Relaxed point defects in SnS2 (Fd-3m)

Each is one defect in a periodic cell, named by the atoms that it adds and removes. Nearby atoms may have rearranged, and its site needn't be the most stable one. Unless it was free, the lattice is the bulk crystal's, which may come from another functional.

Bi in place of one S atom (BiS31Sn16, atomic moments summing to 0.6 μB), loosely relaxed in r2SCAN:
48
Lattice="0 10.4399 0 -10.4399 0 0 0 0 10.4399" pbc="T T T"
S -5.143 7.781 0.028
Bi -8.055 4.196 2.343
S -5.168 5.19 2.547
Sn -10.437 2.327 2.649
S -2.506 2.608 2.638
Sn -2.552 5.175 2.57
Sn -5.174 7.822 2.616
S -2.634 7.755 2.587
Sn -7.847 10.3 2.627
S -0.068 10.26 2.581
S -5.183 10.382 2.645
S -0.006 5.555 2.695
S -7.757 7.768 2.695
S -2.642 0.023 5.245
S -5.205 2.556 5.227
Sn -2.613 2.603 5.239
S -2.611 5.187 5.165
S -5.243 7.808 5.194
Sn -5.218 10.404 5.214
S -0.086 2.647 5.31
S -7.887 5.166 5.277
Sn -0.057 5.207 5.257
S -10.394 7.781 5.284
Sn -7.812 7.804 5.272
S -7.786 10.366 5.268
S -5.199 0.013 7.788
Sn -5.198 2.596 7.822
S -2.646 2.575 7.788
S -5.279 5.188 7.827
S -0.006 5.215 7.83
S -7.84 7.758 7.803
S -2.597 7.812 7.839
Sn -0.011 7.809 7.829
Sn -2.616 10.402 7.825
S -0.029 10.37 7.85
S -7.803 2.608 7.929
Sn -7.874 5.175 7.882
Sn -7.778 2.327 10.431
S -0.024 2.454 10.411
S -5.12 2.645 10.35
Sn -5.179 5.209 10.376
S -2.606 5.226 10.429
S -7.746 5.56 10.423
Sn -2.605 7.806 10.415
S -0.044 7.831 10.399
S -7.869 10.26 10.421
S -2.598 10.361 10.409
Sn -0.032 10.402 10.419

Bi in place of one S atom (BiS31Sn16, charge +2, atomic moments summing to 0.6 μB), relaxed in r2SCAN:
48
Lattice="0 10.4399 0 -10.4399 0 0 0 0 10.4399" pbc="T T T"
S -10.402 2.533 0.027
S -2.587 5.225 0.001
S -5.165 7.765 0.041
S -7.847 10.391 0.068
S -2.466 2.594 2.643
Bi -7.993 4.328 2.582
S -5.147 5.166 2.552
Sn -2.557 5.153 2.565
S -2.612 7.749 2.584
Sn -5.144 7.783 2.611
Sn -7.83 10.08 2.565
S -10.353 10.35 2.601
S -5.301 10.387 2.595
Sn -10.399 2.431 2.714
S -10.432 5.519 2.718
S -7.755 7.638 2.657
S -7.807 10.413 5.089
Sn -5.209 0 5.196
S -2.644 0.025 5.229
S -5.202 2.573 5.197
Sn -2.618 2.595 5.25
S -2.646 5.183 5.151
S -5.262 7.851 5.175
S -0.079 2.687 5.321
S -7.901 5.189 5.257
Sn -0.12 5.25 5.295
S -10.384 7.808 5.298
Sn -7.821 7.824 5.259
S -5.218 0.008 7.767
S -7.802 2.596 7.832
Sn -5.198 2.576 7.793
S -2.652 2.562 7.809
S -10.415 5.246 7.845
Sn -7.856 5.177 7.84
S -5.286 5.168 7.828
S -7.824 7.759 7.786
Sn -2.627 10.409 7.818
Sn -10.434 7.849 7.857
S -2.577 7.837 7.857
S -0.029 10.412 7.853
Sn -7.824 2.501 10.315
S -5.233 2.639 10.373
Sn -5.148 5.206 10.373
S -7.769 5.294 10.413
Sn -2.592 7.816 10.424
S -0.018 7.872 10.423
S -2.597 10.382 10.41
Sn -0.041 10.438 10.403
